Relaxed structures from a DFT study of octafluorocyclobutane adsorbed on bare TiN(100)

They can include metastable forms and reference structures, such as a clean host or a free molecule. Learned potentials proposed many of the starting structures, and made any amorphous part.

A slab (C4F8N52Ti52), relaxed in r2SCAN+rVV10 with the first 52 atoms held:
116
Lattice="10.77 0 0 0 10.77 0 0 0 27" pbc="T T F"
N 0 0 5
Ti 2.071 0.414 5
N 4.142 0.828 5
Ti 6.213 1.243 5
N 8.285 1.657 5
Ti 10.356 2.071 5
N 1.657 2.485 5
Ti 3.728 2.9 5
N 5.799 3.314 5
Ti 7.87 3.728 5
N 9.941 4.142 5
Ti 1.243 4.557 5
N 3.314 4.971 5
Ti 5.385 5.385 5
N 7.456 5.799 5
Ti 9.527 6.213 5
N 0.828 6.628 5
Ti 2.9 7.042 5
N 4.971 7.456 5
Ti 7.042 7.87 5
N 9.113 8.285 5
Ti 0.414 8.699 5
N 2.485 9.113 5
Ti 4.557 9.527 5
N 6.628 9.941 5
Ti 8.699 10.356 5
Ti 0 0 7.112
N 2.071 0.414 7.112
Ti 4.142 0.828 7.112
N 6.213 1.243 7.112
Ti 8.285 1.657 7.112
N 10.356 2.071 7.112
Ti 1.657 2.485 7.112
N 3.728 2.9 7.112
Ti 5.799 3.314 7.112
N 7.87 3.728 7.112
Ti 9.941 4.142 7.112
N 1.243 4.557 7.112
Ti 3.314 4.971 7.112
N 5.385 5.385 7.112
Ti 7.456 5.799 7.112
N 9.527 6.213 7.112
Ti 0.828 6.628 7.112
N 2.9 7.042 7.112
Ti 4.971 7.456 7.112
N 7.042 7.87 7.112
Ti 9.113 8.285 7.112
N 0.414 8.699 7.112
Ti 2.485 9.113 7.112
N 4.557 9.527 7.112
Ti 6.628 9.941 7.112
N 8.699 10.356 7.112
Ti 2.079 0.415 9.222
N 4.146 0.821 9.241
Ti 6.218 1.212 9.213
N 8.284 1.655 9.237
Ti 10.358 2.069 9.223
N 1.659 2.486 9.236
Ti 3.729 2.904 9.222
N 5.8 3.314 9.241
Ti 7.868 3.73 9.225
N 9.938 4.144 9.237
Ti 1.239 4.558 9.223
N 3.316 4.974 9.237
Ti 5.386 5.417 9.217
N 7.453 5.806 9.239
Ti 9.514 6.218 9.232
N 0.83 6.63 9.24
Ti 2.924 7.048 9.217
Ti 7.021 7.887 9.232
N 9.106 8.283 9.239
Ti 0.409 8.698 9.225
N 2.492 9.113 9.242
Ti 4.587 9.506 9.219
Ti 8.676 10.344 9.22
N 10.767 10.768 9.239
N 4.972 7.457 9.273
N 6.629 9.939 9.273
Ti 0.012 0.005 11.224
Ti 4.143 0.832 11.227
Ti 8.283 1.655 11.226
Ti 1.66 2.486 11.229
Ti 5.798 3.31 11.22
Ti 9.94 4.142 11.23
Ti 3.317 4.973 11.226
Ti 7.453 5.788 11.247
Ti 0.821 6.626 11.226
Ti 9.123 8.293 11.248
Ti 2.48 9.109 11.228
N 6.21 1.255 11.337
N 5.383 5.366 11.325
N 2.885 7.039 11.338
N 7.051 7.866 11.331
N 4.547 9.532 11.332
N 8.716 10.367 11.326
N 2.073 0.417 11.376
N 10.358 2.071 11.377
N 3.729 2.901 11.376
N 7.868 3.722 11.373
N 1.242 4.557 11.377
N 9.53 6.21 11.379
N 0.418 8.702 11.375
Ti 4.968 7.459 11.514
Ti 6.626 9.944 11.513
F 4.973 7.382 13.333
F 6.695 9.971 13.333
F 7.273 5.802 13.686
F 9.039 8.459 13.683
C 7.437 6.809 14.529
C 8.174 7.918 14.528
C 6.923 7.003 15.924
C 7.796 8.32 15.922
F 5.613 7.188 16.1
F 7.115 9.455 16.094
F 7.331 6.073 16.816
F 8.812 8.311 16.814

A slab (C4F8N52Ti52), relaxed in r2SCAN+rVV10 with the first 52 atoms held:
116
Lattice="10.77 0 0 0 10.77 0 0 0 27" pbc="T T F"
N 0 0 5
Ti 2.071 0.414 5
N 4.142 0.828 5
Ti 6.213 1.243 5
N 8.285 1.657 5
Ti 10.356 2.071 5
N 1.657 2.485 5
Ti 3.728 2.9 5
N 5.799 3.314 5
Ti 7.87 3.728 5
N 9.941 4.142 5
Ti 1.243 4.557 5
N 3.314 4.971 5
Ti 5.385 5.385 5
N 7.456 5.799 5
Ti 9.527 6.213 5
N 0.828 6.628 5
Ti 2.9 7.042 5
N 4.971 7.456 5
Ti 7.042 7.87 5
N 9.113 8.285 5
Ti 0.414 8.699 5
N 2.485 9.113 5
Ti 4.557 9.527 5
N 6.628 9.941 5
Ti 8.699 10.356 5
Ti 0 0 7.112
N 2.071 0.414 7.112
Ti 4.142 0.828 7.112
N 6.213 1.243 7.112
Ti 8.285 1.657 7.112
N 10.356 2.071 7.112
Ti 1.657 2.485 7.112
N 3.728 2.9 7.112
Ti 5.799 3.314 7.112
N 7.87 3.728 7.112
Ti 9.941 4.142 7.112
N 1.243 4.557 7.112
Ti 3.314 4.971 7.112
N 5.385 5.385 7.112
Ti 7.456 5.799 7.112
N 9.527 6.213 7.112
Ti 0.828 6.628 7.112
N 2.9 7.042 7.112
Ti 4.971 7.456 7.112
N 7.042 7.87 7.112
Ti 9.113 8.285 7.112
N 0.414 8.699 7.112
Ti 2.485 9.113 7.112
N 4.557 9.527 7.112
Ti 6.628 9.941 7.112
N 8.699 10.356 7.112
N 0 0 9.241
Ti 2.071 0.41 9.222
N 4.141 0.828 9.236
Ti 6.211 1.245 9.223
N 8.285 1.659 9.237
Ti 10.351 2.102 9.214
N 1.653 2.493 9.241
Ti 3.72 2.899 9.222
N 5.802 3.316 9.238
Ti 7.893 3.74 9.22
Ti 1.212 4.578 9.219
N 3.307 4.971 9.242
Ti 5.39 5.386 9.225
N 7.463 5.801 9.239
Ti 9.549 6.197 9.232
Ti 2.875 7.036 9.217
N 4.969 7.454 9.24
Ti 7.056 7.866 9.232
N 9.116 8.277 9.239
Ti 0.413 8.667 9.217
N 2.484 9.11 9.237
Ti 4.56 9.526 9.223
N 6.631 9.94 9.237
Ti 8.701 10.354 9.225
N 9.941 4.144 9.273
N 0.827 6.627 9.273
Ti 0.001 0.004 11.22
Ti 4.139 0.828 11.229
Ti 8.286 1.659 11.226
Ti 1.656 2.482 11.227
Ti 5.787 3.309 11.224
Ti 3.319 4.975 11.228
Ti 7.446 5.791 11.247
Ti 4.979 7.458 11.226
Ti 9.116 8.296 11.247
Ti 2.483 9.111 11.226
Ti 6.629 9.942 11.23
N 10.36 2.059 11.337
N 7.853 3.717 11.326
N 1.252 4.552 11.332
N 9.518 6.218 11.331
N 2.914 7.045 11.338
N 0.417 8.718 11.325
N 2.07 0.413 11.376
N 6.211 1.243 11.377
N 3.726 2.897 11.376
N 5.381 5.382 11.375
N 7.039 7.874 11.379
N 4.557 9.527 11.377
N 8.701 10.361 11.373
Ti 9.943 4.14 11.514
Ti 0.831 6.625 11.514
F 9.873 4.114 13.334
F 0.825 6.702 13.333
F 7.528 5.627 13.682
F 9.298 8.283 13.682
C 8.39 6.169 14.527
C 9.129 7.277 14.527
C 8.763 5.771 15.923
C 9.639 7.087 15.924
F 9.441 4.635 16.102
F 0.178 6.9 16.104
F 7.744 5.786 16.812
F 9.23 8.02 16.812

A slab (C4F8N52Ti52), relaxed in r2SCAN+rVV10 with the first 52 atoms held:
116
Lattice="10.77 0 0 0 10.77 0 0 0 27" pbc="T T F"
N 0 0 5
Ti 2.071 0.414 5
N 4.142 0.828 5
Ti 6.213 1.243 5
N 8.285 1.657 5
Ti 10.356 2.071 5
N 1.657 2.485 5
Ti 3.728 2.9 5
N 5.799 3.314 5
Ti 7.87 3.728 5
N 9.941 4.142 5
Ti 1.243 4.557 5
N 3.314 4.971 5
Ti 5.385 5.385 5
N 7.456 5.799 5
Ti 9.527 6.213 5
N 0.828 6.628 5
Ti 2.9 7.042 5
N 4.971 7.456 5
Ti 7.042 7.87 5
N 9.113 8.285 5
Ti 0.414 8.699 5
N 2.485 9.113 5
Ti 4.557 9.527 5
N 6.628 9.941 5
Ti 8.699 10.356 5
Ti 0 0 7.112
N 2.071 0.414 7.112
Ti 4.142 0.828 7.112
N 6.213 1.243 7.112
Ti 8.285 1.657 7.112
N 10.356 2.071 7.112
Ti 1.657 2.485 7.112
N 3.728 2.9 7.112
Ti 5.799 3.314 7.112
N 7.87 3.728 7.112
Ti 9.941 4.142 7.112
N 1.243 4.557 7.112
Ti 3.314 4.971 7.112
N 5.385 5.385 7.112
Ti 7.456 5.799 7.112
N 9.527 6.213 7.112
Ti 0.828 6.628 7.112
N 2.9 7.042 7.112
Ti 4.971 7.456 7.112
N 7.042 7.87 7.112
Ti 9.113 8.285 7.112
N 0.414 8.699 7.112
Ti 2.485 9.113 7.112
N 4.557 9.527 7.112
Ti 6.628 9.941 7.112
N 8.699 10.356 7.112
N -0.001 0 9.239
Ti 2.071 0.414 9.221
N 4.143 0.828 9.239
Ti 6.218 1.24 9.229
N 8.285 1.657 9.235
Ti 10.354 2.071 9.223
N 1.657 2.485 9.24
Ti 3.73 2.899 9.221
N 5.8 3.313 9.239
Ti 7.871 3.724 9.223
N 9.942 4.143 9.239
Ti 1.244 4.557 9.221
N 3.314 4.97 9.239
Ti 5.385 5.385 9.221
N 7.456 5.799 9.241
Ti 9.527 6.214 9.221
N 0.828 6.628 9.239
Ti 2.899 7.042 9.221
N 4.971 7.456 9.239
Ti 7.042 7.874 9.223
N 9.112 8.286 9.239
Ti 0.413 8.699 9.221
N 2.486 9.113 9.24
Ti 4.559 9.528 9.223
N 6.627 9.941 9.236
Ti 8.694 10.359 9.229
Ti 0.002 -0.001 11.229
Ti 4.14 0.829 11.23
Ti 8.291 1.662 11.237
Ti 1.657 2.485 11.23
Ti 5.799 3.314 11.23
Ti 9.943 4.145 11.229
Ti 3.314 4.97 11.23
Ti 7.456 5.799 11.23
Ti 0.829 6.629 11.23
Ti 4.97 7.454 11.229
Ti 9.114 8.285 11.23
Ti 2.485 9.113 11.23
Ti 6.622 9.937 11.237
N 2.071 0.414 11.383
N 6.214 1.242 11.379
N 10.36 2.073 11.379
N 3.729 2.899 11.384
N 7.871 3.731 11.381
N 1.243 4.557 11.383
N 5.385 5.385 11.384
N 9.528 6.214 11.384
N 2.899 7.041 11.383
N 7.042 7.868 11.381
N 0.414 8.699 11.384
N 4.553 9.525 11.38
N 8.698 10.357 11.379
F 8.452 1.766 13.905
F 6.478 9.838 13.915
F 6.306 1.747 14.382
F 8.627 9.859 14.381
C 7.496 1.2 14.657
C 7.438 10.406 14.66
C 7.733 1.162 16.206
C 7.211 10.45 16.211
F 9.035 1.228 16.514
F 5.91 10.386 16.527
F 7.043 2.04 16.929
F 7.905 9.576 16.932

A slab (C4F8N52Ti52), relaxed in r2SCAN+rVV10 with the first 52 atoms held:
116
Lattice="10.77 0 0 0 10.77 0 0 0 27" pbc="T T F"
N 0 0 5
Ti 2.071 0.414 5
N 4.142 0.828 5
Ti 6.213 1.243 5
N 8.285 1.657 5
Ti 10.356 2.071 5
N 1.657 2.485 5
Ti 3.728 2.9 5
N 5.799 3.314 5
Ti 7.87 3.728 5
N 9.941 4.142 5
Ti 1.243 4.557 5
N 3.314 4.971 5
Ti 5.385 5.385 5
N 7.456 5.799 5
Ti 9.527 6.213 5
N 0.828 6.628 5
Ti 2.9 7.042 5
N 4.971 7.456 5
Ti 7.042 7.87 5
N 9.113 8.285 5
Ti 0.414 8.699 5
N 2.485 9.113 5
Ti 4.557 9.527 5
N 6.628 9.941 5
Ti 8.699 10.356 5
Ti 0 0 7.112
N 2.071 0.414 7.112
Ti 4.142 0.828 7.112
N 6.213 1.243 7.112
Ti 8.285 1.657 7.112
N 10.356 2.071 7.112
Ti 1.657 2.485 7.112
N 3.728 2.9 7.112
Ti 5.799 3.314 7.112
N 7.87 3.728 7.112
Ti 9.941 4.142 7.112
N 1.243 4.557 7.112
Ti 3.314 4.971 7.112
N 5.385 5.385 7.112
Ti 7.456 5.799 7.112
N 9.527 6.213 7.112
Ti 0.828 6.628 7.112
N 2.9 7.042 7.112
Ti 4.971 7.456 7.112
N 7.042 7.87 7.112
Ti 9.113 8.285 7.112
N 0.414 8.699 7.112
Ti 2.485 9.113 7.112
N 4.557 9.527 7.112
Ti 6.628 9.941 7.112
N 8.699 10.356 7.112
Ti 2.069 0.382 9.219
N 4.14 0.825 9.237
Ti 6.216 1.242 9.223
N 8.287 1.656 9.237
Ti 10.358 2.069 9.225
N 1.656 2.484 9.242
Ti 3.727 2.895 9.223
N 5.797 3.314 9.236
Ti 7.868 3.732 9.223
N 9.942 4.145 9.237
Ti 1.237 4.586 9.214
N 3.31 4.977 9.24
Ti 5.378 5.385 9.222
N 7.46 5.802 9.239
Ti 9.55 6.226 9.222
Ti 2.87 7.062 9.219
N 4.965 7.456 9.241
Ti 7.048 7.872 9.225
N 9.12 8.286 9.243
Ti 0.437 8.682 9.23
Ti 4.532 9.522 9.216
N 6.626 9.94 9.239
Ti 8.713 10.351 9.228
N 0.003 10.763 9.242
N 0.828 6.629 9.273
N 2.484 9.112 9.272
Ti 4.139 0.826 11.226
Ti 8.286 1.658 11.228
Ti 1.656 2.485 11.221
Ti 5.797 3.314 11.229
Ti 9.943 4.145 11.226
Ti 3.313 4.966 11.225
Ti 7.446 5.798 11.225
Ti 4.976 7.46 11.226
Ti 6.636 9.943 11.224
Ti -0.001 0.004 11.254
N 2.072 0.43 11.333
N 1.246 4.543 11.337
N 9.512 6.205 11.334
N 2.911 7.035 11.33
Ti 9.108 8.283 11.254
N 0.411 8.7 11.317
N 4.571 9.531 11.338
N 6.214 1.243 11.378
N 10.356 2.077 11.372
N 3.727 2.898 11.377
N 7.868 3.729 11.378
N 5.383 5.383 11.378
N 7.038 7.87 11.373
N 8.693 10.362 11.363
Ti 0.83 6.627 11.507
Ti 2.486 9.11 11.507
F 0.787 6.597 13.337
F 2.496 9.165 13.336
F 9.217 8.319 13.652
F 0.007 10.661 13.651
C 9.652 8.78 14.873
C 10.52 10.083 14.872
C 0.07 8.122 15.481
C 0.815 9.24 15.48
F 10.023 0.312 15.627
F 8.539 8.854 15.629
F 0.216 6.922 15.952
F 1.978 9.569 15.951

The free adsorbate (C4F8), relaxed in r2SCAN+rVV10:
12
C4F8
F 1.095 1.276 -1.466
C 0.065 0.781 -0.783
F -1.072 1.381 -1.16
C 0.226 0.755 0.78
F 1.504 0.899 1.154
F -0.551 1.595 1.459
C -0.221 -0.751 0.784
F -1.497 -0.895 1.167
F 0.56 -1.589 1.462
C -0.069 -0.784 -0.78
F 1.065 -1.386 -1.161
F -1.103 -1.281 -1.455

A slab (C4F8N52Ti52), relaxed in rev-vdW-DF2 with the first 52 atoms held:
116
Lattice="10.7851 0 0 0 10.7851 0 0 0 27.0378" pbc="T T F"
N 0 0 5.007
Ti 2.074 0.415 5.007
N 4.148 0.829 5.007
Ti 6.222 1.245 5.007
N 8.297 1.659 5.007
Ti 10.37 2.074 5.007
N 1.659 2.489 5.007
Ti 3.733 2.904 5.007
N 5.807 3.319 5.007
Ti 7.881 3.733 5.007
N 9.955 4.148 5.007
Ti 1.245 4.563 5.007
N 3.319 4.978 5.007
Ti 5.393 5.393 5.007
N 7.466 5.807 5.007
Ti 9.54 6.222 5.007
N 0.829 6.637 5.007
Ti 2.904 7.052 5.007
N 4.978 7.466 5.007
Ti 7.052 7.881 5.007
N 9.126 8.297 5.007
Ti 0.415 8.711 5.007
N 2.489 9.126 5.007
Ti 4.563 9.54 5.007
N 6.637 9.955 5.007
Ti 8.711 10.37 5.007
Ti 0 0 7.122
N 2.074 0.415 7.122
Ti 4.148 0.829 7.122
N 6.222 1.245 7.122
Ti 8.297 1.659 7.122
N 10.37 2.074 7.122
Ti 1.659 2.489 7.122
N 3.733 2.904 7.122
Ti 5.807 3.319 7.122
N 7.881 3.733 7.122
Ti 9.955 4.148 7.122
N 1.245 4.563 7.122
Ti 3.319 4.978 7.122
N 5.393 5.393 7.122
Ti 7.466 5.807 7.122
N 9.54 6.222 7.122
Ti 0.829 6.637 7.122
N 2.904 7.052 7.122
Ti 4.978 7.466 7.122
N 7.052 7.881 7.122
Ti 9.126 8.297 7.122
N 0.415 8.711 7.122
Ti 2.489 9.126 7.122
N 4.563 9.54 7.122
Ti 6.637 9.955 7.122
N 8.711 10.37 7.122
Ti 2.074 0.415 9.23
Ti 6.225 1.243 9.236
N 8.297 1.659 9.249
Ti 10.369 2.074 9.231
Ti 3.734 2.903 9.23
Ti 7.881 3.731 9.232
Ti 1.245 4.563 9.23
Ti 5.393 5.392 9.231
Ti 9.541 6.222 9.231
Ti 2.903 7.052 9.23
Ti 7.052 7.884 9.232
Ti 0.414 8.711 9.23
Ti 4.564 9.541 9.231
N 6.636 9.955 9.249
Ti 8.708 10.372 9.236
N -0.001 0 9.253
N 4.149 0.83 9.253
N 1.659 2.489 9.253
N 5.808 3.318 9.252
N 9.956 4.148 9.252
N 3.319 4.978 9.253
N 7.467 5.807 9.254
N 0.829 6.637 9.253
N 4.978 7.466 9.252
N 9.125 8.297 9.252
N 2.489 9.126 9.253
Ti 0.002 -0.001 11.245
Ti 4.147 0.83 11.245
Ti 8.301 1.663 11.248
Ti 1.659 2.489 11.245
Ti 5.807 3.318 11.245
Ti 9.957 4.15 11.244
Ti 3.319 4.977 11.245
Ti 7.467 5.807 11.245
Ti 0.83 6.638 11.245
Ti 4.977 7.465 11.244
Ti 9.126 8.296 11.245
Ti 2.489 9.126 11.245
Ti 6.632 9.952 11.248
N 2.074 0.415 11.397
N 6.223 1.243 11.395
N 10.373 2.075 11.394
N 3.734 2.903 11.398
N 7.882 3.735 11.395
N 1.245 4.563 11.397
N 5.392 5.392 11.397
N 9.541 6.223 11.397
N 2.903 7.051 11.397
N 7.051 7.88 11.395
N 0.414 8.711 11.398
N 4.561 9.539 11.394
N 8.71 10.371 11.395
F 8.462 1.777 14.091
F 6.473 9.837 14.09
F 6.291 1.742 14.514
F 8.644 9.872 14.512
C 7.488 1.201 14.827
C 7.447 10.412 14.826
C 7.699 1.169 16.39
C 7.237 10.443 16.389
F 9.001 1.296 16.727
F 5.935 10.315 16.726
F 6.952 2.022 17.105
F 7.984 9.589 17.103

A slab (C4F8N52Ti52), relaxed in vdW-DF2 with the first 52 atoms held:
116
Lattice="11.0371 0 0 0 11.0371 0 0 0 27.6696" pbc="T T F"
N 0 0 5.124
Ti 2.122 0.424 5.124
N 4.245 0.849 5.124
Ti 6.367 1.274 5.124
N 8.491 1.698 5.124
Ti 10.613 2.122 5.124
N 1.698 2.547 5.124
Ti 3.821 2.972 5.124
N 5.943 3.396 5.124
Ti 8.065 3.821 5.124
N 10.188 4.245 5.124
Ti 1.274 4.67 5.124
N 3.396 5.094 5.124
Ti 5.519 5.519 5.124
N 7.641 5.943 5.124
Ti 9.763 6.367 5.124
N 0.849 6.792 5.124
Ti 2.972 7.217 5.124
N 5.094 7.641 5.124
Ti 7.217 8.065 5.124
N 9.339 8.491 5.124
Ti 0.424 8.915 5.124
N 2.547 9.339 5.124
Ti 4.67 9.763 5.124
N 6.792 10.188 5.124
Ti 8.915 10.613 5.124
Ti 0 0 7.288
N 2.122 0.424 7.288
Ti 4.245 0.849 7.288
N 6.367 1.274 7.288
Ti 8.491 1.698 7.288
N 10.613 2.122 7.288
Ti 1.698 2.547 7.288
N 3.821 2.972 7.288
Ti 5.943 3.396 7.288
N 8.065 3.821 7.288
Ti 10.188 4.245 7.288
N 1.274 4.67 7.288
Ti 3.396 5.094 7.288
N 5.519 5.519 7.288
Ti 7.641 5.943 7.288
N 9.763 6.367 7.288
Ti 0.849 6.792 7.288
N 2.972 7.217 7.288
Ti 5.094 7.641 7.288
N 7.217 8.065 7.288
Ti 9.339 8.491 7.288
N 0.424 8.915 7.288
Ti 2.547 9.339 7.288
N 4.67 9.763 7.288
Ti 6.792 10.188 7.288
N 8.915 10.613 7.288
Ti 2.123 0.424 9.448
Ti 3.822 2.971 9.448
Ti 1.274 4.67 9.449
Ti 5.519 5.518 9.449
Ti 9.763 6.368 9.449
Ti 2.971 7.216 9.449
Ti 0.423 8.915 9.448
N -0.001 0 9.481
N 4.245 0.849 9.481
Ti 6.372 1.271 9.456
N 8.491 1.698 9.476
Ti 10.611 2.122 9.45
N 1.698 2.547 9.481
N 5.944 3.395 9.48
Ti 8.066 3.817 9.451
N 10.188 4.245 9.48
N 3.396 5.094 9.48
N 7.641 5.943 9.482
N 0.849 6.792 9.48
N 5.094 7.641 9.48
Ti 7.216 8.069 9.451
N 9.338 8.491 9.48
N 2.547 9.339 9.481
Ti 4.671 9.764 9.45
N 6.791 10.188 9.476
Ti 8.911 10.615 9.456
Ti 4.242 0.851 11.516
Ti 8.498 1.702 11.52
Ti 1.697 2.547 11.517
Ti 5.943 3.395 11.516
Ti 10.19 4.248 11.515
Ti 3.396 5.093 11.516
Ti 7.641 5.943 11.517
Ti 0.849 6.794 11.516
Ti 5.093 7.638 11.516
Ti 9.339 8.491 11.516
Ti 2.548 9.339 11.517
Ti 6.784 10.184 11.52
Ti 0.003 11.036 11.517
N 6.368 1.272 11.645
N 10.615 2.124 11.648
N 8.066 3.823 11.65
N 7.216 8.063 11.65
N 4.667 9.762 11.648
N 8.914 10.614 11.645
N 2.123 0.424 11.652
N 3.821 2.971 11.652
N 1.274 4.67 11.651
N 5.518 5.518 11.652
N 9.764 6.368 11.652
N 2.971 7.216 11.651
N 0.424 8.915 11.652
F 8.642 1.813 14.417
F 6.639 10.078 14.419
F 6.439 1.76 14.789
F 8.841 10.132 14.793
C 7.646 1.216 15.156
C 7.634 10.677 15.158
C 7.826 1.2 16.725
C 7.453 10.697 16.727
F 9.125 1.425 17.108
F 6.154 10.472 17.109
F 7.002 2.022 17.43
F 8.276 9.876 17.435

A slab (C4F8N52Ti52), relaxed in rev-vdW-DF2 with the first 52 atoms held:
116
Lattice="10.7851 0 0 0 10.7851 0 0 0 27.0378" pbc="T T F"
N 0 0 5.007
Ti 2.074 0.415 5.007
N 4.148 0.829 5.007
Ti 6.222 1.245 5.007
N 8.297 1.659 5.007
Ti 10.37 2.074 5.007
N 1.659 2.489 5.007
Ti 3.733 2.904 5.007
N 5.807 3.319 5.007
Ti 7.881 3.733 5.007
N 9.955 4.148 5.007
Ti 1.245 4.563 5.007
N 3.319 4.978 5.007
Ti 5.393 5.393 5.007
N 7.466 5.807 5.007
Ti 9.54 6.222 5.007
N 0.829 6.637 5.007
Ti 2.904 7.052 5.007
N 4.978 7.466 5.007
Ti 7.052 7.881 5.007
N 9.126 8.297 5.007
Ti 0.415 8.711 5.007
N 2.489 9.126 5.007
Ti 4.563 9.54 5.007
N 6.637 9.955 5.007
Ti 8.711 10.37 5.007
Ti 0 0 7.122
N 2.074 0.415 7.122
Ti 4.148 0.829 7.122
N 6.222 1.245 7.122
Ti 8.297 1.659 7.122
N 10.37 2.074 7.122
Ti 1.659 2.489 7.122
N 3.733 2.904 7.122
Ti 5.807 3.319 7.122
N 7.881 3.733 7.122
Ti 9.955 4.148 7.122
N 1.245 4.563 7.122
Ti 3.319 4.978 7.122
N 5.393 5.393 7.122
Ti 7.466 5.807 7.122
N 9.54 6.222 7.122
Ti 0.829 6.637 7.122
N 2.904 7.052 7.122
Ti 4.978 7.466 7.122
N 7.052 7.881 7.122
Ti 9.126 8.297 7.122
N 0.415 8.711 7.122
Ti 2.489 9.126 7.122
N 4.563 9.54 7.122
Ti 6.637 9.955 7.122
N 8.711 10.37 7.122
Ti 2.073 0.383 9.228
Ti 6.225 1.244 9.232
N 8.299 1.659 9.25
Ti 10.372 2.072 9.232
Ti 3.733 2.899 9.23
N 5.806 3.318 9.249
Ti 7.879 3.736 9.232
Ti 1.239 4.592 9.223
Ti 5.387 5.392 9.23
Ti 9.564 6.234 9.231
Ti 2.873 7.073 9.23
Ti 7.057 7.883 9.232
Ti 0.438 8.693 9.24
Ti 4.538 9.535 9.226
Ti 8.723 10.367 9.235
N 4.146 0.827 9.25
N 1.659 2.488 9.254
N 9.956 4.15 9.251
N 3.315 4.984 9.254
N 7.471 5.81 9.252
N 0.829 6.638 9.287
N 4.972 7.466 9.254
N 9.133 8.298 9.255
N 2.488 9.124 9.287
N 6.635 9.954 9.252
N 0.003 10.778 9.255
Ti 4.147 0.829 11.24
Ti 8.297 1.66 11.242
Ti 1.659 2.489 11.234
Ti 5.805 3.319 11.243
Ti 9.956 4.149 11.24
Ti 3.319 4.973 11.239
Ti 7.458 5.807 11.239
Ti 4.983 7.469 11.24
Ti 6.644 9.957 11.237
Ti 10.783 0.005 11.263
N 2.074 0.43 11.348
N 9.525 6.215 11.35
N 2.916 7.045 11.345
Ti 9.12 8.296 11.263
N 0.41 8.713 11.337
N 6.223 1.245 11.392
N 10.37 2.079 11.385
N 3.732 2.902 11.391
N 7.879 3.734 11.392
N 1.248 4.548 11.35
N 5.391 5.391 11.391
N 7.049 7.881 11.386
N 4.579 9.544 11.351
N 8.706 10.376 11.376
Ti 0.83 6.634 11.522
Ti 2.492 9.125 11.521
F 0.792 6.592 13.361
F 2.513 9.18 13.36
F 9.197 8.355 13.754
F 10.762 10.703 13.751
C 9.643 8.809 14.983
C 10.516 10.119 14.982
C 0.056 8.145 15.58
C 0.806 9.269 15.578
F 10.027 0.339 15.755
F 8.528 8.874 15.758
F 0.209 6.933 16.045
F 1.984 9.595 16.041

A slab (C4F8N52Ti52), relaxed in vdW-DF2 with the first 52 atoms held:
116
Lattice="11.0371 0 0 0 11.0371 0 0 0 27.6696" pbc="T T F"
N 0 0 5.124
Ti 2.122 0.424 5.124
N 4.245 0.849 5.124
Ti 6.367 1.274 5.124
N 8.491 1.698 5.124
Ti 10.613 2.122 5.124
N 1.698 2.547 5.124
Ti 3.821 2.972 5.124
N 5.943 3.396 5.124
Ti 8.065 3.821 5.124
N 10.188 4.245 5.124
Ti 1.274 4.67 5.124
N 3.396 5.094 5.124
Ti 5.519 5.519 5.124
N 7.641 5.943 5.124
Ti 9.763 6.367 5.124
N 0.849 6.792 5.124
Ti 2.972 7.217 5.124
N 5.094 7.641 5.124
Ti 7.217 8.065 5.124
N 9.339 8.491 5.124
Ti 0.424 8.915 5.124
N 2.547 9.339 5.124
Ti 4.67 9.763 5.124
N 6.792 10.188 5.124
Ti 8.915 10.613 5.124
Ti 0 0 7.288
N 2.122 0.424 7.288
Ti 4.245 0.849 7.288
N 6.367 1.274 7.288
Ti 8.491 1.698 7.288
N 10.613 2.122 7.288
Ti 1.698 2.547 7.288
N 3.821 2.972 7.288
Ti 5.943 3.396 7.288
N 8.065 3.821 7.288
Ti 10.188 4.245 7.288
N 1.274 4.67 7.288
Ti 3.396 5.094 7.288
N 5.519 5.519 7.288
Ti 7.641 5.943 7.288
N 9.763 6.367 7.288
Ti 0.849 6.792 7.288
N 2.972 7.217 7.288
Ti 5.094 7.641 7.288
N 7.217 8.065 7.288
Ti 9.339 8.491 7.288
N 0.424 8.915 7.288
Ti 2.547 9.339 7.288
N 4.67 9.763 7.288
Ti 6.792 10.188 7.288
N 8.915 10.613 7.288
Ti 6.371 1.272 9.449
Ti 3.818 2.965 9.447
Ti 8.063 3.825 9.449
Ti 1.267 4.71 9.444
Ti 5.51 5.518 9.447
Ti 4.636 9.756 9.447
Ti 2.121 0.38 9.451
N 4.242 0.845 9.476
N 8.493 1.697 9.476
Ti 10.616 2.121 9.451
N 1.697 2.546 9.482
N 5.94 3.396 9.475
N 10.189 4.248 9.477
N 3.392 5.101 9.481
N 7.644 5.947 9.479
Ti 9.795 6.384 9.454
N 0.848 6.793 9.501
Ti 2.931 7.245 9.454
N 5.087 7.64 9.482
Ti 7.224 8.067 9.451
N 9.347 8.492 9.482
Ti 0.456 8.89 9.469
N 2.546 9.337 9.501
N 6.79 10.186 9.48
Ti 8.932 10.607 9.455
N 0.003 11.03 9.481
Ti 11.036 0.008 11.534
Ti 4.241 0.846 11.508
Ti 8.491 1.701 11.511
Ti 1.698 2.549 11.501
Ti 5.94 3.395 11.512
Ti 10.189 4.248 11.508
Ti 3.397 5.089 11.507
Ti 7.629 5.94 11.507
Ti 5.1 7.647 11.508
Ti 9.332 8.486 11.534
Ti 6.801 10.192 11.506
N 2.123 0.441 11.606
N 6.367 1.274 11.646
N 10.613 2.127 11.641
N 3.819 2.971 11.645
N 8.063 3.821 11.645
N 1.278 4.656 11.608
N 5.518 5.517 11.646
N 9.749 6.359 11.607
N 2.98 7.213 11.606
N 7.212 8.065 11.642
N 0.423 8.913 11.595
N 4.683 9.767 11.608
N 8.907 10.619 11.631
Ti 0.853 6.789 11.831
Ti 2.55 9.334 11.83
F 0.807 6.752 13.694
F 2.563 9.397 13.694
F 9.426 8.555 14.077
F 10.997 10.932 14.076
C 9.873 9.019 15.328
C 10.745 10.341 15.327
C 0.044 8.363 15.925
C 0.786 9.489 15.925
F 10.248 0.325 16.106
F 8.739 9.073 16.108
F 0.208 7.136 16.392
F 1.979 9.822 16.39
